Relaxed structures: Fm-3m NaF(100) on Pnma Sr3SiO(010)

5 cells of NaF(100) on 1 of Sr3SiO(010), with [031] along [100]; the film is strained by −0.9% and −1.1% in the plane and +0.6% along its normal. The learned potential PET-MAD placed the film on the substrate, for up to three pairs of terminations. DFT then relaxed up to 6 Å on each side of the interface, with the rest of the substrate held and the rest of the film rigid, and the same atoms of each slab alone.

The interface (40 F, 40 Na, 10 O, 10 Si and 30 Sr atoms), relaxed in r2SCAN+rVV10:
130
Lattice="7.1072 0 0 0 7.1204 0 0 0 57.6" pbc="T T F"
O 3.628 3.911 7.271
Sr 5.492 5.003 7.471
Sr 2.027 5.37 7.523
Sr 3.47 2.804 9.312
Sr 7.014 0.597 9.583
Si 0.224 3.663 9.648
Si 3.832 6.901 9.615
Sr 5.518 5.107 11.74
Sr 1.991 5.497 11.727
O 0.019 0.048 12.055
O 3.568 3.507 12.122
Sr 5.12 1.578 12.399
Sr 1.601 1.992 12.404
Si 3.437 0.025 14.599
Si 6.99 3.535 14.599
Sr 3.598 3.958 14.599
Sr 0.044 6.723 14.599
Sr 5.154 1.602 16.823
Sr 1.6 1.958 16.823
O 0 0 17.113
O 3.554 3.56 17.113
Sr 5.507 5.162 17.403
Sr 1.954 5.519 17.403
Sr 7.063 0.398 19.627
Sr 3.509 3.163 19.627
Si 0.117 3.585 19.627
Si 3.671 7.096 19.627
Sr 5.507 5.162 21.851
Sr 1.954 5.519 21.851
O 0 0 22.141
O 3.554 3.56 22.141
Sr 5.154 1.602 22.431
Sr 1.6 1.958 22.431
Si 3.437 0.025 24.655
Si 6.99 3.535 24.655
Sr 3.598 3.958 24.655
Sr 0.044 6.723 24.655
Sr 5.175 1.628 26.841
Sr 1.615 1.953 26.835
O 3.552 3.545 27.143
O 0.006 0.037 27.205
Sr 5.483 5.184 27.485
Sr 1.942 5.509 27.46
Si 0.146 3.635 29.612
Si 3.76 7.027 29.609
Sr 7.028 0.558 29.737
Sr 3.454 2.96 29.697
Sr 1.947 5.438 31.532
Sr 5.392 5.098 31.714
O 3.506 3.738 31.948
F 0.052 6.816 32.278
Na 4.736 1.848 32.661
Na 1.432 2.73 32.898
F 6.08 3.567 33.833
F 1.788 5.086 34.089
F 4.726 6.128 34.058
Na 3.814 4.032 34.216
F 3.033 1.956 34.265
Na 6.819 5.643 34.294
Na 2.801 7.001 34.333
Na 6.107 3.372 36.298
Na 3.239 2.012 36.499
F 3.971 4.158 36.47
Na 1.809 4.8 36.487
F 6.82 5.61 36.482
Na 4.684 6.296 36.496
F 2.495 6.968 36.513
F 5.379 1.277 36.569
F 1.099 2.713 36.601
Na 0.388 0.646 36.66
Na 5.366 1.312 38.826
F 3.232 2.008 38.825
Na 1.1 2.734 38.839
F 6.08 3.438 38.806
Na 3.962 4.14 38.789
F 1.828 4.864 38.813
Na 6.793 5.552 38.809
F 4.667 6.28 38.81
Na 2.539 6.99 38.826
F 0.399 0.574 38.87
Na 0.398 0.586 41.122
F 5.373 1.298 41.122
Na 3.241 2.01 41.122
F 1.109 2.722 41.122
Na 6.084 3.434 41.122
F 3.952 4.146 41.122
Na 1.82 4.858 41.122
F 6.795 5.57 41.122
Na 4.663 6.282 41.122
F 2.531 6.994 41.122
F 0.398 0.586 43.408
Na 5.373 1.298 43.408
F 3.241 2.01 43.408
Na 1.109 2.722 43.408
F 6.084 3.434 43.408
Na 3.952 4.146 43.408
F 1.82 4.858 43.408
Na 6.795 5.57 43.408
F 4.663 6.282 43.408
Na 2.531 6.994 43.408
Na 0.398 0.586 45.695
F 5.373 1.298 45.695
Na 3.241 2.01 45.695
F 1.109 2.722 45.695
Na 6.084 3.434 45.695
F 3.952 4.146 45.695
Na 1.82 4.858 45.695
F 6.795 5.57 45.695
Na 4.663 6.282 45.695
F 2.531 6.994 45.695
F 0.405 0.59 47.99
Na 5.38 1.301 47.997
F 3.248 2.014 47.99
Na 1.115 2.725 47.997
F 6.091 3.438 47.99
Na 3.958 4.149 47.997
F 1.827 4.862 47.99
Na 6.801 5.574 47.997
F 4.67 6.286 47.99
Na 2.537 6.997 47.997
Na 0.399 0.584 50.278
F 5.375 1.298 50.316
Na 3.242 2.008 50.278
F 1.11 2.722 50.316
Na 6.085 3.433 50.278
F 3.953 4.146 50.316
Na 1.821 4.856 50.278
F 6.796 5.57 50.316
Na 4.663 6.281 50.278
F 2.532 6.994 50.316

The strained slab of Fm-3m NaF(100) alone (40 F and 40 Na atoms), relaxed in r2SCAN+rVV10:
80
Lattice="7.1072 0 0 0 7.1204 0 0 0 30.24" pbc="T T F"
F 0.39 0.591 7.079
Na 5.366 1.303 7.097
F 3.233 2.016 7.078
Na 1.101 2.728 7.094
F 6.075 3.44 7.079
Na 3.943 4.152 7.095
F 1.811 4.864 7.079
Na 6.787 5.575 7.096
F 4.655 6.288 7.079
Na 2.523 7.001 7.095
Na 0.39 0.592 9.384
F 5.365 1.304 9.388
Na 3.231 2.016 9.383
F 1.1 2.728 9.387
Na 6.074 3.439 9.384
F 3.942 4.152 9.388
Na 1.809 4.864 9.383
F 6.785 5.576 9.388
Na 4.655 6.287 9.384
F 2.522 7 9.388
F 0.391 0.591 11.685
Na 5.366 1.303 11.687
F 3.233 2.015 11.686
Na 1.102 2.727 11.687
F 6.076 3.439 11.686
Na 3.944 4.151 11.685
F 1.812 4.864 11.686
Na 6.786 5.575 11.686
F 4.655 6.287 11.686
Na 2.523 6.999 11.686
Na 0.391 0.592 13.983
F 5.365 1.304 13.983
Na 3.233 2.016 13.983
F 1.101 2.728 13.983
Na 6.076 3.44 13.983
F 3.944 4.152 13.983
Na 1.812 4.864 13.983
F 6.787 5.576 13.983
Na 4.655 6.288 13.983
F 2.523 7 13.983
F 0.391 0.592 16.27
Na 5.365 1.304 16.27
F 3.233 2.016 16.27
Na 1.101 2.728 16.27
F 6.076 3.44 16.27
Na 3.944 4.152 16.27
F 1.812 4.864 16.27
Na 6.787 5.576 16.27
F 4.655 6.288 16.27
Na 2.523 7 16.27
Na 0.391 0.592 18.556
F 5.365 1.304 18.556
Na 3.233 2.016 18.556
F 1.101 2.728 18.556
Na 6.076 3.44 18.556
F 3.944 4.152 18.556
Na 1.812 4.864 18.556
F 6.787 5.576 18.556
Na 4.655 6.288 18.556
F 2.523 7 18.556
F 0.397 0.596 20.851
Na 5.371 1.307 20.858
F 3.24 2.02 20.851
Na 1.107 2.731 20.858
F 6.083 3.444 20.851
Na 3.95 4.155 20.858
F 1.819 4.868 20.851
Na 6.793 5.58 20.858
F 4.662 6.292 20.851
Na 2.529 7.004 20.858
Na 0.391 0.59 23.139
Na 3.234 2.014 23.139
Na 6.077 3.439 23.139
Na 1.813 4.863 23.139
Na 4.655 6.287 23.139
F 5.367 1.304 23.177
F 1.102 2.728 23.177
F 3.945 4.152 23.177
F 6.788 5.576 23.177
F 2.524 7 23.177
